Relaxed crystal structures

ScZr2NbN4 (I-4m2), relaxed in r2SCAN:
{"group": "I-4m2", "cell": {"a": 4.517, "c": 9.016}, "sites": [["Zr", "2a", 0, 0, 0], ["Zr", "2c", 0, 0.5, 0.25], ["Sc", "2b", 0, 0, 0.5], ["Nb", "2d", 0, 0.5, 0.75], ["N", "4e", 0, 0, 0.2539], ["N", "4f", 0, 0.5, 0.4973]]}

MnSc3Zr4N8 (C222), relaxed in r2SCAN:
{"group": "C222", "cell": {"a": 9.1, "b": 6.401, "c": 6.404}, "sites": [["Mn", "2a", 0, 0, 0], ["Sc", "2c", 0.5, 0, 0.5], ["Sc", "4k", 0.25, 0.25, 0.2488], ["Zr", "2b", 0, 0.5, 0], ["Zr", "2d", 0, 0, 0.5], ["Zr", "4k", 0.25, 0.25, 0.7518], ["N", "8l", 0, 0.2539, 0.2535], ["N", "4e", 0.2544, 0, 0], ["N", "4f", 0.2494, 0, 0.5]]}

ScZr2NbN4 (P63/mmc), relaxed in r2SCAN:
{"group": "P6_3/mmc", "cell": {"a": 3.15, "c": 21.401}, "sites": [["Sc", "2a", 0, 0, 0], ["Nb", "2c", "1/3", "2/3", 0.25], ["Zr", "4f", "1/3", "2/3", 0.6224], ["N", "4f", "1/3", "2/3", 0.0623], ["N", "4e", 0, 0, 0.1884]]}

MgCrZr2N4 (I-4m2), relaxed in r2SCAN:
{"group": "I-4m2", "cell": {"a": 4.466, "c": 8.833}, "sites": [["Zr", "2a", 0, 0, 0], ["Zr", "2c", 0, 0.5, 0.25], ["Mg", "2b", 0, 0, 0.5], ["Cr", "2d", 0, 0.5, 0.75], ["N", "4e", 0, 0, 0.25], ["N", "4f", 0, 0.5, 0.5024]]}

MgZr2MoN4 (I-4m2), relaxed in PBEsol:
{"group": "I-4m2", "cell": {"a": 4.427, "c": 8.838}, "sites": [["Zr", "2a", 0, 0, 0], ["Zr", "2c", 0, 0.5, 0.25], ["Mg", "2b", 0, 0, 0.5], ["Mo", "2d", 0, 0.5, 0.75], ["N", "4e", 0, 0, 0.2562], ["N", "4f", 0, 0.5, 0.4981]]}

MgCrZr2N4 (I4/mmm), relaxed in r2SCAN:
{"group": "I4/mmm", "cell": {"a": 4.482, "c": 8.798}, "sites": [["Cr", "2a", 0, 0, 0], ["Mg", "2b", 0, 0, 0.5], ["Zr", "4d", 0, 0.5, 0.25], ["N", "4c", 0, 0.5, 0], ["N", "4e", 0, 0, 0.2433]]}

Sc2CrZr3N6 (P2/m), relaxed in r2SCAN:
{"group": "P2/m", "cell": {"a": 9.522, "b": 3.187, "c": 5.493, "beta": 125.25}, "sites": [["Cr", "1a", 0, 0, 0], ["Sc", "2m", 0.3334, 0, 0.0024], ["Zr", "2n", 0.3309, 0.5, 0.4965], ["Zr", "1f", 0, 0.5, 0.5], ["N", "2n", 0.1571, 0.5, -0.0027], ["N", "1e", 0.5, 0.5, 0], ["N", "2m", 0.1614, 0, 0.4882], ["N", "1g", 0.5, 0, 0.5]]}

ScZr2VN4 (I4/mmm), relaxed in r2SCAN:
{"group": "I4/mmm", "cell": {"a": 4.509, "c": 8.905}, "sites": [["V", "2a", 0, 0, 0], ["Sc", "2b", 0, 0, 0.5], ["Zr", "4d", 0, 0.5, 0.25], ["N", "4c", 0, 0.5, 0], ["N", "4e", 0, 0, 0.2513]]}

ScZr2VN4 (Cmmm), relaxed in r2SCAN:
{"group": "Cmmm", "cell": {"a": 6.348, "b": 8.922, "c": 3.187}, "sites": [["V", "2a", 0, 0, 0], ["Sc", "2b", 0.5, 0, 0], ["Zr", "4f", 0.25, 0.25, 0.5], ["N", "4h", 0.2494, 0, 0.5], ["N", "4i", 0, 0.2497, 0]]}
